Relaxed point defects in NbV3O10 (P-4m2)

Each is one defect in a periodic cell, named by the atoms that it adds and removes. Nearby atoms may have rearranged, and its site needn't be the most stable one. Unless it was free, the lattice is the bulk crystal's, which may come from another functional.

One Nb vacancy (Nb5O60V18, charge -5), loosely relaxed in r2SCAN+rVV10:
83
Lattice="6.6065 -6.6065 4.109 -6.6065 -6.6065 -4.109 6.6065 0 -8.218" pbc="T T T"
O -1.483 -6.608 -9.467
O 3.196 -8.492 -9.258
O 1.43 -6.611 -9.251
O 3.19 -4.722 -9.258
V 3.303 -6.606 -9.003
Nb -0.083 -6.607 -8.25
V 3.256 -9.87 -8.223
V 3.255 -3.343 -8.223
V 6.6 -10.034 -7.666
V 6.599 -3.178 -7.668
O -3.175 -6.607 -7.424
O 3.341 -6.606 -7.375
O 6.619 -11.591 -7.263
O 4.683 -9.806 -7.323
O 4.683 -3.409 -7.325
O 6.614 -1.62 -7.271
O 1.824 -9.826 -7.195
O 6.575 -8.068 -7.156
O -0.113 -5.093 -7.154
O 6.578 -5.143 -7.151
O 1.824 -3.384 -7.194
O -0.116 -8.117 -7.147
O 1.505 -6.606 -5.257
O -4.997 -6.607 -5.203
O 5.1 -6.609 -5.197
O 8.091 -6.608 -5.157
O 3.285 -11.313 -5.132
O 6.653 -9.88 -5.079
O 3.292 -8.452 -5.113
O -1.526 -6.604 -5.143
O 11.642 -6.606 -5.077
O 3.294 -4.762 -5.113
O 6.652 -3.321 -5.08
O 3.282 -1.9 -5.133
O 9.817 -8.516 -5.006
O 9.815 -4.698 -5.005
O -0.078 -9.916 -4.929
O -0.079 -3.3 -4.93
V 3.31 -6.607 -4.782
V -3.481 -6.606 -4.666
V 10.079 -6.607 -4.682
V 3.295 -9.896 -4.147
Nb -0.013 -6.607 -4.149
Nb 6.637 -6.606 -4.113
V 3.295 -3.316 -4.148
V 6.63 -9.903 -3.467
V 6.631 -3.305 -3.468
V -0.078 -9.903 -3.297
V -0.078 -3.312 -3.298
O 1.936 -9.873 -3.151
O 4.72 -9.89 -3.198
O 3.322 -6.607 -3.165
O 1.936 -3.341 -3.151
O 4.719 -3.321 -3.199
O -1.88 -9.949 -3.005
O 0.054 -8.081 -3.003
O 6.593 -8.131 -3.006
O -3.438 -6.607 -3.005
O 9.891 -6.607 -3.025
O 0.056 -5.134 -3.004
O 6.592 -5.078 -3.012
O -1.88 -3.266 -3.005
O 0.12 -11.688 -2.929
O 0.12 -1.527 -2.931
O -1.533 -6.604 -1.161
O 0.01 -9.86 -1.105
O 1.597 -6.606 -1.051
O 8.088 -6.604 -1.074
O 0.01 -3.357 -1.106
O 3.455 -8.452 -0.973
O 5.187 -6.604 -0.953
O 3.453 -4.759 -0.972
O 3.393 -11.291 -0.884
O 3.396 -1.92 -0.885
V 9.946 -6.607 -0.828
V 3.337 -6.606 -0.597
V 3.338 -9.869 0.019
Nb -0.008 -6.603 -0.004
V 3.338 -3.342 0.019
Nb 6.685 -6.607 0.137
O 1.903 -9.773 0.889
O 1.903 -3.434 0.889
O 3.302 -6.606 1.016

One interstitial O atom (Nb6O61V18, charge -2), loosely relaxed in r2SCAN+rVV10:
85
Lattice="6.6065 -6.6065 4.109 -6.6065 -6.6065 -4.109 6.6065 0 -8.218" pbc="T T T"
O 1.396 -7.165 -9.184
O -1.559 -6.434 -9.217
O 3.545 -8.53 -9.132
O 2.67 -5.028 -9.089
V 3.191 -6.675 -8.77
V 3.384 -3.364 -8.811
Nb -0.051 -6.645 -8.159
Nb 6.47 -6.506 -8.22
V 3.324 -9.899 -8.149
O 1.905 -3.062 -7.75
O 4.628 -3.511 -7.731
V 6.729 -3.33 -7.584
V 6.696 -9.925 -7.499
O -3.569 -6.645 -7.358
O 6.355 -8.079 -7.281
O 4.72 -10.114 -7.23
O 1.839 -9.716 -7.183
O 0.258 -5.06 -7.227
O 6.285 -1.587 -7.215
O 3.303 -6.727 -7.149
O 6.727 -11.771 -7.03
O -0.325 -8.106 -7.013
O 6.565 -5.058 -7.014
O 0.973 -3.236 -5.322
O 6.461 -9.849 -5.199
O 1.452 -6.862 -5.161
O 3.371 -1.841 -5.156
O 3.099 -11.326 -5.064
O 9.935 -8.221 -5.133
O -5.129 -6.742 -5.093
O -1.6 -6.439 -5.127
O 3.175 -4.842 -5.083
O 9.727 -4.646 -5.066
O 3.473 -8.505 -4.998
O 5.126 -6.505 -5.048
O 6.646 -3.292 -4.994
O 0.075 -9.662 -4.901
O 8.024 -6.543 -4.922
V 3.277 -6.638 -4.723
V 9.913 -6.511 -4.73
V -3.353 -6.74 -4.637
V 3.244 -3.322 -4.185
V 3.346 -9.955 -4.065
Nb -0.043 -6.668 -4.088
Nb 13.131 -6.594 -4.07
Nb 6.535 -6.548 -3.859
V 0.26 -3.265 -3.863
V 6.778 -9.877 -3.607
V 6.662 -3.246 -3.379
V 0.136 -9.827 -3.292
O 0.143 -5.028 -3.264
O 4.645 -3.374 -3.286
O 4.731 -10.183 -3.161
O -1.847 -9.981 -3.086
O 3.228 -6.632 -3.107
O 10.067 -6.505 -3.114
O 1.921 -9.773 -3.011
O 6.362 -8.195 -2.979
O -3.355 -6.824 -3.031
O 2.013 -3.243 -3.009
O -0.132 -8.039 -2.794
O 6.519 -4.968 -2.792
O -2.471 -3.635 -2.262
O 8.031 -6.665 -1.342
O -1.651 -6.295 -1.059
O 1.422 -6.469 -1.037
O 0.208 -3.445 -0.962
O 3.442 -1.903 -0.952
O 0.076 -10.047 -0.907
O 4.998 -6.628 -0.94
O 3.29 -4.707 -0.874
O 3.116 -8.449 -0.694
V 9.823 -6.651 -0.748
O 3.083 -11.369 -0.623
V 3.18 -6.673 -0.514
O 5.207 -9.817 -0.3
Nb 6.642 -6.583 -0.072
V 3.366 -3.323 0.071
V 3.453 -9.968 0.234
O 6.725 -8.133 0.949
O 6.748 -5.074 1.003
O 1.885 -3.173 1.033
O 1.779 -9.729 1.1
O 3.125 -6.503 1.091
O 5.113 -6.32 2.973

One interstitial Nb atom (Nb7O60V18, charge +5), loosely relaxed in r2SCAN+rVV10:
85
Lattice="6.6065 -6.6065 4.109 -6.6065 -6.6065 -4.109 6.6065 0 -8.218" pbc="T T T"
O 1.635 -6.415 -9.431
O -1.557 -6.397 -9.291
O 3.234 -8.415 -8.933
V 3.326 -6.677 -8.853
O 3.413 -4.645 -8.923
Nb 0.047 -6.617 -8.367
Nb 6.621 -0.06 -8.175
V 3.252 -9.961 -8.093
V 6.336 -9.891 -7.679
V 6.734 -3.222 -7.456
O 6.673 -11.644 -7.254
O 0.119 -8.139 -7.329
O -3.338 -6.588 -7.258
O 6.649 -5.104 -7.31
O 1.866 -10.002 -7.186
O 6.537 -8.142 -7.175
O 3.313 -6.302 -7.181
O 0.222 -5.139 -7.221
O 4.77 -3.325 -7.077
O 4.638 -9.993 -7.045
V 3.429 -4.292 -7
O 2.079 -3.327 -7.026
O 6.59 -1.462 -6.892
Nb 9.321 -9.835 -5.857
O -1.452 -6.646 -5.317
O -5.105 -6.641 -5.185
O 8.098 -6.533 -5.169
O 2.991 -11.321 -5.05
O 0.09 -9.876 -5.093
O 7.309 -9.942 -5.124
O 3.148 -8.484 -5.094
O 9.835 -8.329 -5.068
O 5.108 -6.659 -5.149
O 3.467 -4.69 -5.147
O 9.918 -4.651 -5.103
O -0.085 -3.413 -5.091
O 1.531 -6.375 -5.039
O 6.551 -3.517 -5.018
O 3.512 -1.9 -4.954
V -3.265 -6.647 -4.889
V 3.31 -6.723 -4.722
V 9.909 -6.445 -4.704
V 3.231 -9.921 -4.118
Nb 6.626 -6.629 -4.054
Nb -0.066 -6.513 -4.08
V 3.401 -3.274 -4.044
O 4.951 -10.013 -3.616
V 6.713 -9.963 -3.516
V -0.024 -9.894 -3.49
V 0.101 -3.309 -3.483
V 6.558 -3.387 -3.409
O -1.873 -9.973 -3.269
O -3.2 -6.492 -3.283
O 1.862 -3.279 -3.22
O 6.748 -8.239 -3.051
O -0.032 -8.085 -3.091
O 3.381 -6.601 -3.124
O 9.871 -6.467 -3.096
O -2.404 -3.364 -3.12
O 1.931 -9.818 -3.042
O 4.749 -3.326 -2.99
O 6.654 -5.149 -2.917
O -0.244 -4.987 -2.924
O 3.417 -11.364 -1.309
O 3.595 -8.473 -1.295
O 1.531 -6.785 -1.2
O -0.411 -9.835 -1.058
O -1.568 -6.59 -1.122
O 5.149 -6.466 -1.132
O 8.105 -6.889 -1.028
O 3.158 -4.726 -1.026
O 3.295 -1.889 -1.012
V 3.329 -6.559 -0.785
O 0.025 -3.03 -0.832
V 9.866 -6.541 -0.646
V 3.251 -9.903 -0.489
Nb 0.038 -6.64 -0.097
V 3.284 -3.311 -0.054
Nb 6.582 -6.634 0.029
O 1.778 -9.801 0.537
O 3.298 -6.678 0.82
O 6.286 -8.215 1.043
O 1.928 -3.247 1.041
O 6.726 -5.074 1.052
O 5.078 -6.614 3.096

One interstitial V atom (Nb6O60V19, charge +5), loosely relaxed in r2SCAN+rVV10:
85
Lattice="6.6065 -6.6065 4.109 -6.6065 -6.6065 -4.109 6.6065 0 -8.218" pbc="T T T"
O -1.523 -6.434 -9.439
O 1.491 -6.732 -9.345
O 3.41 -8.433 -8.999
O 2.976 -4.647 -9.005
V 3.262 -6.683 -8.929
Nb -0.059 -6.612 -8.288
V 3.311 -9.937 -8.104
V 6.524 -9.933 -7.602
V 6.754 -3.314 -7.601
O 6.661 -8.122 -7.289
O -3.141 -6.535 -7.297
O 3.273 -6.29 -7.265
O 6.672 -5.149 -7.318
O 4.702 -3.452 -7.308
O 6.842 -11.683 -7.162
O 1.865 -9.876 -7.235
O -0.135 -8.136 -7.216
O 0.161 -5.069 -7.243
O 6.525 -1.561 -7.164
O 4.77 -10.006 -7.133
V 3.283 -4.282 -7.116
O 1.964 -3.239 -7.053
V 9.601 -9.822 -5.939
O -5.097 -6.584 -5.275
O 3.389 -4.687 -5.268
O 3.048 -11.343 -5.153
O 7.09 -9.853 -5.199
O 3.223 -8.468 -5.185
O 5.108 -6.581 -5.24
O 8.058 -6.459 -5.191
O 0.067 -9.785 -5.059
O 9.707 -8.373 -5.127
O -1.49 -6.507 -5.107
O 1.527 -6.44 -5.066
O 6.572 -3.436 -5.05
O 9.9 -4.65 -5.049
O 3.558 -1.896 -5.027
V -3.312 -6.663 -4.799
V 3.332 -6.717 -4.778
V 9.842 -6.509 -4.719
O -0.823 -3.351 -4.682
V 3.265 -9.919 -4.215
Nb -6.58 -6.609 -4.116
Nb 6.582 -6.57 -4.08
V 3.356 -3.279 -4.149
Nb -0.001 -6.55 -3.998
V 6.704 -9.895 -3.616
O 4.849 -9.989 -3.531
V 0.073 -9.866 -3.454
O 1.696 -3.236 -3.468
V 6.588 -3.338 -3.441
O -1.876 -9.915 -3.185
O -3.402 -6.558 -3.184
O 3.441 -6.614 -3.177
V -0.021 -3.287 -3.164
O 1.946 -9.827 -3.138
O 6.646 -8.176 -3.079
O 9.776 -6.572 -3.117
O 4.661 -3.431 -3.105
O -0.051 -8.092 -2.944
O 6.618 -5.097 -2.919
O -0.046 -5.084 -2.801
O -2.101 -3.389 -2.657
O 3.356 -11.307 -1.17
O 3.472 -8.532 -1.181
O 1.592 -6.73 -1.22
O -1.635 -6.43 -1.155
O 5.164 -6.644 -1.097
O -0.102 -9.98 -0.988
O 3.297 -4.714 -1.018
O 0.115 -3.261 -1.014
O 3.336 -1.861 -1.002
O 8.136 -6.909 -0.932
V 3.355 -6.535 -0.742
V 9.922 -6.529 -0.682
V 3.812 -9.927 -0.366
Nb 0.028 -6.635 -0.198
V 3.355 -3.299 -0.026
Nb 6.601 -6.659 0.085
O 2.129 -9.829 0.77
O 3.313 -6.622 0.863
O 6.652 -5.054 1.017
O 1.91 -3.275 0.978
O 6.384 -8.122 1.281
O 5.04 -6.547 3.134

O in place of one V atom (Nb6O61V17, charge -1), loosely relaxed in r2SCAN+rVV10:
84
Lattice="6.6065 -6.6065 4.109 -6.6065 -6.6065 -4.109 6.6065 0 -8.218" pbc="T T T"
O 1.511 -6.554 -9.387
O 3.137 -8.508 -9.213
O -1.536 -6.701 -9.171
O 3.468 -4.818 -9.147
O 5.122 -6.895 -8.939
V 3.281 -6.604 -8.816
V 3.173 -9.931 -8.286
Nb 0.047 -6.603 -8.214
V 3.305 -3.303 -8.244
Nb 6.671 -6.657 -7.938
V 6.637 -3.3 -7.579
O 1.755 -10.111 -7.364
V 6.286 -9.924 -7.44
O -3.518 -6.539 -7.28
O 1.945 -3.369 -7.263
O 4.721 -3.082 -7.33
O 6.694 -1.41 -7.314
O 4.586 -9.643 -7.203
O 3.074 -6.627 -7.212
O 7.087 -8.36 -7.106
O 0.028 -5.091 -7.142
O 0.177 -8.072 -7.046
O 6.429 -5.012 -7.002
O 6.435 -11.662 -6.924
O 5.174 -6.901 -5.448
O -1.549 -6.653 -5.328
O 9.72 -8.511 -5.162
O 3.616 -4.734 -5.185
O 3.457 -11.272 -5.083
O -0.007 -9.986 -5.103
O 8.069 -6.432 -5.134
O 10.036 -4.705 -5.108
O -0.164 -3.327 -5.111
O 6.484 -3.019 -5.11
O 3.098 -1.804 -5.08
O 6.539 -9.84 -4.96
O 3.153 -8.48 -5.048
O 1.581 -6.402 -4.999
O -5.006 -6.299 -5.049
O -2.98 -4.674 -4.963
V 9.944 -6.711 -4.929
V 3.411 -6.541 -4.843
V -3.258 -6.811 -4.744
V 3.305 -3.307 -4.2
V 3.273 -9.886 -4.107
Nb -0.049 -6.576 -4.115
Nb 6.533 -6.631 -4.143
V -0.005 -9.941 -3.489
V -0.188 -3.257 -3.452
V 6.476 -3.207 -3.504
V 6.503 -9.863 -3.334
O 10.052 -6.671 -3.31
O 3.67 -6.534 -3.253
O 1.966 -3.601 -3.3
O -1.88 -9.821 -3.179
O 6.288 -5.034 -3.234
O 1.85 -10.022 -3.146
O 4.712 -9.798 -3.099
O 0.043 -8.122 -3.072
O -3.069 -6.753 -3.137
O 4.674 -3.054 -3.136
O 0.422 -1.492 -3.102
O 6.746 -8.072 -2.958
O -0.234 -5.137 -3.025
O -1.731 -2.983 -3.005
O 8.123 -6.313 -1.251
O 3.006 -8.237 -1.133
O 0.086 -3.388 -0.966
O 3.115 -1.918 -1.005
O 5.116 -6.681 -0.909
O 1.348 -6.302 -0.933
O 3.359 -4.69 -0.938
O -0.141 -10.105 -0.825
V 9.833 -6.597 -0.672
V 3.244 -6.739 -0.583
Nb -0.018 -13.05 -0.017
O 3.059 -10.416 -0.049
Nb 6.698 -6.593 -0.011
V 3.274 -3.358 0.031
O 2.235 -10.866 0.793
O 1.842 -3.372 1.027
O 3.173 -6.722 1.083
O 6.545 -5.089 1.116
O 5.155 -6.665 2.901
